Relaxed structures: P63/m Nb3Te4(10-10) on Im-3m W(110)

3 cells of Nb3Te4(10-10) on 16 of W(110), with [1-213] along [1-1-1]; the film is strained by +0.0% and −4.0% in the plane and +1.7% along its normal. The learned potential PET-MAD placed the film on the substrate, for up to three pairs of terminations. DFT then relaxed up to 6 Å on each side of the interface, with the rest of the substrate held and the rest of the film rigid, and the same atoms of each slab alone.

The interface (36 Nb, 48 Te and 96 W atoms), relaxed in r2SCAN+rVV10:
180
Lattice="10.9426 0 0 -3.6475 10.3168 0 0 0 44.8" pbc="T T F"
W 0.913 1.292 7.231
W 3.648 1.292 7.231
W 6.384 1.292 7.231
W 9.12 1.292 7.231
W 0.001 3.872 7.231
W 2.737 3.872 7.231
W 5.472 3.872 7.231
W 8.208 3.872 7.231
W -0.911 6.451 7.231
W 1.825 6.451 7.231
W 4.56 6.451 7.231
W 7.296 6.451 7.231
W -1.823 9.03 7.231
W 0.913 9.03 7.231
W 3.648 9.03 7.231
W 6.384 9.03 7.231
W 0.001 0.001 9.382
W 2.737 0.001 9.382
W 5.472 0.001 9.382
W 8.208 0.001 9.382
W -0.911 2.58 9.382
W 1.825 2.58 9.382
W 4.561 2.58 9.382
W 7.296 2.58 9.382
W -1.822 5.16 9.382
W 0.913 5.16 9.382
W 3.649 5.16 9.382
W 6.384 5.16 9.382
W -2.734 7.739 9.382
W 0.001 7.739 9.382
W 2.737 7.739 9.382
W 5.473 7.739 9.382
W 0.912 1.29 11.61
W 3.647 1.29 11.61
W 6.383 1.29 11.61
W 9.119 1.29 11.61
W 0 3.869 11.61
W 2.736 3.869 11.61
W 5.471 3.869 11.61
W 8.207 3.869 11.61
W -0.912 6.448 11.61
W 1.824 6.448 11.61
W 4.559 6.448 11.61
W 7.295 6.448 11.61
W -1.824 9.027 11.61
W 0.912 9.027 11.61
W 3.647 9.027 11.61
W 6.383 9.027 11.61
W 0.002 0.006 13.841
W 2.736 0.004 13.836
W 5.478 0.006 13.834
W 8.212 0.005 13.845
W 1.823 2.583 13.849
W 4.564 2.582 13.846
W 7.299 2.585 13.846
W 0.908 5.158 13.849
W 3.652 5.152 13.845
W -2.734 7.737 13.845
W -0.002 7.735 13.833
W 2.741 7.733 13.836
W 5.473 7.736 13.842
W -0.911 2.585 13.856
W 6.385 5.16 13.853
W 9.118 5.154 13.858
W 0.929 9.046 16.039
W 0.921 1.306 16.077
W 3.653 1.309 16.078
W 6.398 1.282 16.09
W 9.115 1.289 16.088
W 0.002 3.874 16.123
W 2.736 3.885 16.098
W 5.479 3.853 16.092
W 8.212 3.865 16.125
W -0.928 6.442 16.091
W 4.569 6.437 16.097
W 7.301 6.437 16.098
W 1.833 6.461 16.067
W -1.827 9.034 16.052
W 3.656 9.017 16.083
W 6.379 9.008 16.073
W 2.768 0.009 18.248
W 0.075 7.812 18.169
W 1.847 10.314 18.233
W 7.265 10.284 18.205
W -0.887 2.552 18.331
W 4.568 2.569 18.251
W 7.296 2.567 18.315
W 3.634 5.148 18.262
W 6.375 5.149 18.281
W 0.946 5.234 18.296
W 2.744 7.74 18.251
W 5.455 7.724 18.257
W -2.697 7.763 18.329
W 4.54 10.286 18.297
W 1.844 2.591 18.354
W -1.783 5.187 18.381
Nb 1.385 0.523 20.491
Nb 0.312 3.817 20.513
Nb -0.807 7.08 20.487
Te 7.343 6.228 20.644
Te 6.01 9.806 20.728
Te 8.571 2.862 20.797
Te -0.247 9.443 21.862
Te 2.34 2.629 21.954
Te 1.181 6 21.991
Nb -2.891 8.465 22.181
Nb -1.55 5.068 22.306
Nb -0.384 1.672 22.371
Te 8.258 0.815 23.938
Te 7.058 4.258 23.929
Te 5.831 7.687 23.925
Te 0.874 0.124 24.405
Te -1.565 7.059 24.4
Te 4.749 1.514 24.481
Te -0.333 3.6 24.462
Te 3.535 4.947 24.508
Te 2.31 8.399 24.478
Nb 2.256 2.559 25.001
Nb 1.042 6.015 24.999
Nb -0.171 9.459 25.002
Nb 7.118 2.34 25.954
Nb 5.902 5.779 25.954
Nb 4.686 9.218 25.954
Nb 9.869 1.406 26.144
Nb 8.653 4.845 26.144
Nb 7.437 8.284 26.144
Nb 3.815 1.198 27.098
Nb 2.599 4.637 27.098
Nb 1.384 8.076 27.098
Te 1.313 2.261 27.605
Te 0.097 5.7 27.605
Te -1.119 9.139 27.605
Te 6.406 0.169 27.683
Te 5.191 3.608 27.683
Te 3.975 7.047 27.683
Te 8.72 2.951 28.176
Te 7.504 6.391 28.176
Te 6.288 9.829 28.176
Nb 6.376 2.103 29.856
Nb 5.16 5.542 29.856
Nb 3.944 8.98 29.856
Te 3.774 1.157 30.181
Te 2.558 4.596 30.181
Te 1.342 8.034 30.181
Te 8.351 0.867 31.389
Te 7.135 4.306 31.389
Te 5.919 7.745 31.389
Nb 4.534 3.366 31.712
Nb 3.318 6.805 31.712
Nb 2.102 10.243 31.712
Te 2.281 2.574 33.508
Te 1.065 6.013 33.508
Te -0.15 9.452 33.508
Te 9.715 3.271 33.773
Te 8.499 6.71 33.773
Te 7.284 10.149 33.773
Te 5.793 1.883 33.88
Te 4.577 5.322 33.88
Te 3.361 8.761 33.88
Nb 8.395 0.87 34.379
Nb 7.179 4.309 34.379
Nb 5.963 7.748 34.379
Nb 2.295 0.646 35.517
Nb 1.08 4.085 35.517
Nb -0.136 7.524 35.517
Nb 3.951 3.166 35.657
Nb 2.735 6.605 35.657
Nb 1.519 10.044 35.657
Nb 8.884 2.98 36.339
Nb 7.668 6.419 36.339
Nb 6.452 9.858 36.339
Te 7.655 0.61 37.103
Te 6.439 4.049 37.103
Te 5.223 7.488 37.103
Te 0.376 1.901 37.332
Te -0.84 5.34 37.332
Te -2.056 8.779 37.332
Te 3.97 1.239 37.634
Te 2.754 4.678 37.634
Te 1.538 8.117 37.634

The strained slab of P63/m Nb3Te4(10-10) alone (36 Nb and 48 Te atoms), relaxed in r2SCAN+rVV10:
84
Lattice="10.9426 0 0 -3.6475 10.3168 0 0 0 30.24" pbc="T T F"
Nb 1.408 0.336 6.558
Te 8.606 2.877 6.591
Nb 0.192 3.776 6.558
Te 7.39 6.316 6.593
Nb -1.024 7.215 6.558
Te 6.174 9.755 6.592
Te 2.282 2.58 7.893
Te 1.066 6.019 7.894
Te -0.149 9.458 7.894
Nb -0.378 1.639 8.198
Nb -1.593 5.076 8.199
Nb -2.809 8.517 8.199
Te 8.288 0.817 9.955
Te 7.072 4.256 9.955
Te 5.856 7.695 9.955
Te 0.886 0.154 10.44
Te -0.33 3.593 10.44
Te -1.546 7.032 10.44
Te 4.757 1.513 10.506
Te 3.541 4.952 10.506
Te 2.325 8.39 10.506
Nb 2.268 2.571 11.021
Nb 1.052 6.01 11.021
Nb -0.164 9.449 11.021
Nb 7.14 2.342 11.976
Nb 5.924 5.781 11.976
Nb 4.708 9.22 11.976
Nb 9.891 1.408 12.166
Nb 8.675 4.847 12.166
Nb 7.459 8.286 12.166
Nb 3.837 1.2 13.12
Nb 2.621 4.639 13.12
Nb 1.406 8.078 13.12
Te 1.335 2.263 13.627
Te 0.119 5.702 13.627
Te -1.097 9.141 13.627
Te 6.428 0.171 13.705
Te 5.213 3.61 13.705
Te 3.997 7.049 13.705
Te 8.742 2.954 14.199
Te 7.526 6.393 14.199
Te 6.31 9.831 14.199
Nb 6.398 2.105 15.878
Nb 5.182 5.544 15.878
Nb 3.966 8.982 15.878
Te 3.796 1.159 16.203
Te 2.58 4.598 16.203
Te 1.365 8.036 16.203
Te 8.373 0.869 17.411
Te 7.157 4.308 17.411
Te 5.941 7.747 17.411
Nb 4.556 3.368 17.734
Nb 3.34 6.807 17.734
Nb 2.124 10.245 17.734
Te 2.303 2.576 19.53
Te 1.087 6.015 19.53
Te -0.128 9.454 19.53
Te 9.737 3.273 19.795
Te 8.521 6.712 19.795
Te 7.306 10.151 19.795
Te 5.815 1.885 19.902
Te 4.599 5.324 19.902
Te 3.383 8.763 19.902
Nb 8.417 0.872 20.401
Nb 7.201 4.311 20.401
Nb 5.985 7.75 20.401
Nb 2.317 0.648 21.539
Nb 1.102 4.087 21.539
Nb -0.114 7.526 21.539
Nb 3.973 3.168 21.679
Nb 2.757 6.607 21.679
Nb 1.541 10.046 21.679
Nb 8.906 2.982 22.361
Nb 7.69 6.421 22.361
Nb 6.474 9.86 22.361
Te 7.677 0.612 23.125
Te 6.461 4.051 23.125
Te 5.245 7.49 23.125
Te 0.398 1.903 23.355
Te -0.818 5.342 23.355
Te -2.034 8.781 23.355
Te 3.992 1.241 23.656
Te 2.776 4.68 23.656
Te 1.56 8.119 23.656

The interface (36 Nb, 48 Te and 96 W atoms), relaxed in r2SCAN+rVV10:
180
Lattice="10.9426 0 0 -3.6475 10.3168 0 0 0 43.2" pbc="T T F"
W 0.913 1.292 6.519
W 3.648 1.292 6.519
W 6.384 1.292 6.519
W 9.12 1.292 6.519
W 0.001 3.872 6.519
W 2.737 3.872 6.519
W 5.472 3.872 6.519
W 8.208 3.872 6.519
W -0.911 6.451 6.519
W 1.825 6.451 6.519
W 4.56 6.451 6.519
W 7.296 6.451 6.519
W -1.823 9.03 6.519
W 0.913 9.03 6.519
W 3.648 9.03 6.519
W 6.384 9.03 6.519
W 0.001 0.001 8.67
W 2.737 0.001 8.67
W 5.472 0.001 8.67
W 8.208 0.001 8.67
W -0.911 2.58 8.67
W 1.825 2.58 8.67
W 4.561 2.58 8.67
W 7.296 2.58 8.67
W -1.822 5.16 8.67
W 0.913 5.16 8.67
W 3.649 5.16 8.67
W 6.384 5.16 8.67
W -2.734 7.739 8.67
W 0.001 7.739 8.67
W 2.737 7.739 8.67
W 5.473 7.739 8.67
W 0.912 1.29 10.898
W 3.647 1.29 10.898
W 6.383 1.29 10.898
W 9.119 1.29 10.898
W 0 3.869 10.898
W 2.736 3.869 10.898
W 5.471 3.869 10.898
W 8.207 3.869 10.898
W -0.912 6.448 10.898
W 1.824 6.448 10.898
W 4.559 6.448 10.898
W 7.295 6.448 10.898
W -1.824 9.027 10.898
W 0.912 9.027 10.898
W 3.647 9.027 10.898
W 6.383 9.027 10.898
W 0.005 0.003 13.137
W 8.215 0 13.133
W -0.906 2.581 13.143
W 1.821 2.581 13.13
W 4.562 2.576 13.124
W 7.307 2.577 13.13
W -1.816 5.157 13.141
W 0.907 5.159 13.137
W 3.643 5.16 13.124
W 6.391 5.16 13.127
W -2.727 7.736 13.136
W 0.001 7.735 13.138
W 2.734 7.736 13.135
W 5.474 7.743 13.13
W -0.913 10.314 13.133
W 1.83 10.312 13.131
W 3.63 1.278 15.343
W 2.724 3.871 15.344
W 5.483 3.865 15.329
W 4.562 6.44 15.35
W 0.916 1.282 15.386
W 6.395 1.292 15.35
W 9.128 1.284 15.392
W 0.016 3.873 15.406
W 8.223 3.86 15.385
W -0.901 6.446 15.402
W 7.297 6.431 15.365
W 1.824 6.462 15.386
W -1.826 9.021 15.392
W 0.898 9.03 15.372
W 3.658 9.03 15.385
W 6.399 9.018 15.366
W 4.57 2.593 17.443
W 5.449 0.006 17.483
W 3.663 5.161 17.473
W 6.435 5.188 17.547
W -0.877 2.571 17.646
W 1.846 2.58 17.596
W 7.313 2.579 17.574
W -1.78 5.124 17.59
W -2.721 7.721 17.607
W 2.727 7.745 17.553
W 5.49 7.746 17.55
W -0.017 7.755 17.604
W -3.61 10.312 17.609
W 4.557 10.295 17.564
W 2.738 0.024 17.683
W 0.887 5.159 17.683
Te 4.215 6.495 19.777
Te 5.481 3.025 19.906
Te 6.331 9.197 19.944
Te 2.834 9.851 19.929
Te 7.858 5.845 19.962
Te 8.775 2.245 20.076
Te 2.069 3.767 20.08
Nb 0.604 1.329 20.205
Te 0.577 7.079 20.203
Te 3.267 0.429 20.321
Nb -1.948 8.516 20.281
Nb -0.582 4.456 20.403
Nb 4.272 4.586 21.821
Nb 2.985 7.904 21.818
Nb 8.217 0.138 21.936
Nb 5.475 1.154 21.927
Nb 5.796 7.016 21.947
Nb 7.055 3.611 22.02
Nb 0.962 3.42 22.62
Nb -0.202 6.856 22.833
Nb -1.409 10.248 22.801
Te -0.251 1.002 22.969
Te -2.715 7.893 22.984
Te -1.478 4.47 23.101
Te 3.477 2.385 23.459
Te 2.284 5.749 23.456
Te 1.102 9.219 23.476
Te 5.914 5.151 24.017
Te 4.678 8.546 23.972
Te 7.201 1.704 24.05
Nb 4.649 0.819 25.58
Nb 3.434 4.258 25.58
Nb 2.218 7.697 25.58
Te 0.832 3.312 25.905
Te -0.384 6.751 25.905
Te -1.6 10.19 25.905
Te 5.409 3.023 27.114
Te 4.193 6.462 27.114
Te 2.977 9.901 27.114
Nb 2.808 2.082 27.436
Nb 1.592 5.521 27.436
Nb 0.376 8.96 27.436
Te 0.463 1.229 29.118
Te -0.753 4.668 29.118
Te -1.969 8.107 29.118
Te 3.99 0.573 29.612
Te 2.774 4.012 29.612
Te 1.558 7.451 29.612
Te 7.868 1.92 29.693
Te 6.653 5.359 29.693
Te 5.437 8.798 29.693
Nb 5.365 2.98 30.201
Nb 4.149 6.419 30.201
Nb 2.933 9.858 30.201
Nb -0.687 2.776 31.151
Nb -1.903 6.215 31.151
Nb -3.119 9.654 31.151
Nb 2.063 1.843 31.341
Nb 0.847 5.281 31.341
Nb -0.369 8.72 31.341
Nb 6.951 1.617 32.298
Nb 5.736 5.056 32.298
Nb 4.52 8.495 32.298
Te 4.457 2.67 32.82
Te 3.241 6.109 32.82
Te 2.025 9.548 32.82
Te 9.546 0.597 32.881
Te 8.33 4.036 32.881
Te 7.114 7.475 32.881
Te 0.918 3.367 33.364
Te -0.298 6.806 33.364
Te -1.514 10.245 33.364
Nb 9.519 2.531 35.087
Nb 8.303 5.97 35.087
Nb 7.087 9.409 35.087
Te 6.851 1.581 35.443
Te 5.635 5.02 35.443
Te 4.419 8.459 35.443
Nb 9.005 0.409 36.736
Te 0.585 1.306 36.691
Nb 7.789 3.848 36.736
Te -0.631 4.745 36.691
Nb 6.573 7.286 36.736
Te -1.847 8.184 36.691

The strained slab of P63/m Nb3Te4(10-10) alone (36 Nb and 48 Te atoms), relaxed in r2SCAN+rVV10:
84
Lattice="10.9426 0 0 -3.6475 10.3168 0 0 0 30.24" pbc="T T F"
Te 5.282 2.937 6.559
Te 4.067 6.376 6.558
Te 2.851 9.815 6.559
Te 8.852 2.265 6.91
Te 7.636 5.704 6.91
Te 6.42 9.142 6.91
Te 2.805 0.124 7.137
Te 1.589 3.563 7.137
Te 0.374 7.002 7.137
Nb 0.352 1.19 7.861
Nb -0.864 4.629 7.861
Nb -2.08 8.068 7.861
Nb 5.265 1 8.553
Nb 4.049 4.44 8.553
Nb 2.834 7.878 8.553
Nb 8.158 0.081 8.689
Nb 6.941 3.522 8.689
Nb 5.726 6.96 8.689
Nb 0.791 3.283 9.847
Nb -0.425 6.721 9.847
Nb -1.641 10.16 9.847
Te 3.407 2.271 10.321
Te 2.191 5.71 10.322
Te 0.975 9.149 10.322
Te 10.432 0.886 10.443
Te 9.216 4.326 10.443
Te 8 7.765 10.443
Te 6.929 1.585 10.7
Te 5.713 5.024 10.701
Te 4.498 8.462 10.701
Nb 4.706 0.805 12.503
Nb 3.491 4.244 12.503
Nb 2.275 7.683 12.503
Te 0.889 3.298 12.828
Te -0.327 6.737 12.828
Te -1.543 10.175 12.828
Te 5.466 3.008 14.037
Te 4.25 6.447 14.037
Te 3.034 9.886 14.037
Nb 2.865 2.068 14.359
Nb 1.649 5.507 14.359
Nb 0.433 8.946 14.359
Te 0.52 1.215 16.041
Te -0.696 4.654 16.041
Te -1.912 8.093 16.041
Te 4.047 0.559 16.535
Te 2.831 3.998 16.535
Te 1.615 7.436 16.535
Te 7.925 1.905 16.616
Te 6.71 5.345 16.616
Te 5.494 8.783 16.616
Nb 5.422 2.966 17.124
Nb 4.206 6.404 17.124
Nb 2.99 9.843 17.124
Nb -0.63 2.762 18.074
Nb -1.846 6.2 18.074
Nb -3.062 9.639 18.074
Nb 2.12 1.828 18.264
Nb 0.904 5.267 18.264
Nb -0.312 8.706 18.264
Nb 7.008 1.603 19.221
Nb 5.793 5.042 19.221
Nb 4.577 8.48 19.221
Te 4.513 2.655 19.743
Te 3.298 6.094 19.743
Te 2.082 9.533 19.743
Te 9.603 0.583 19.804
Te 8.387 4.022 19.804
Te 7.171 7.461 19.804
Te 0.975 3.352 20.287
Te -0.241 6.791 20.287
Te -1.457 10.23 20.287
Nb 9.576 2.517 22.01
Nb 8.36 5.956 22.01
Nb 7.144 9.395 22.01
Te 6.908 1.567 22.366
Te 5.692 5.005 22.366
Te 4.476 8.444 22.366
Te 0.642 1.292 23.614
Te -0.574 4.731 23.614
Te -1.79 8.17 23.614
Nb 9.062 0.394 23.659
Nb 7.846 3.833 23.659
Nb 6.63 7.272 23.659
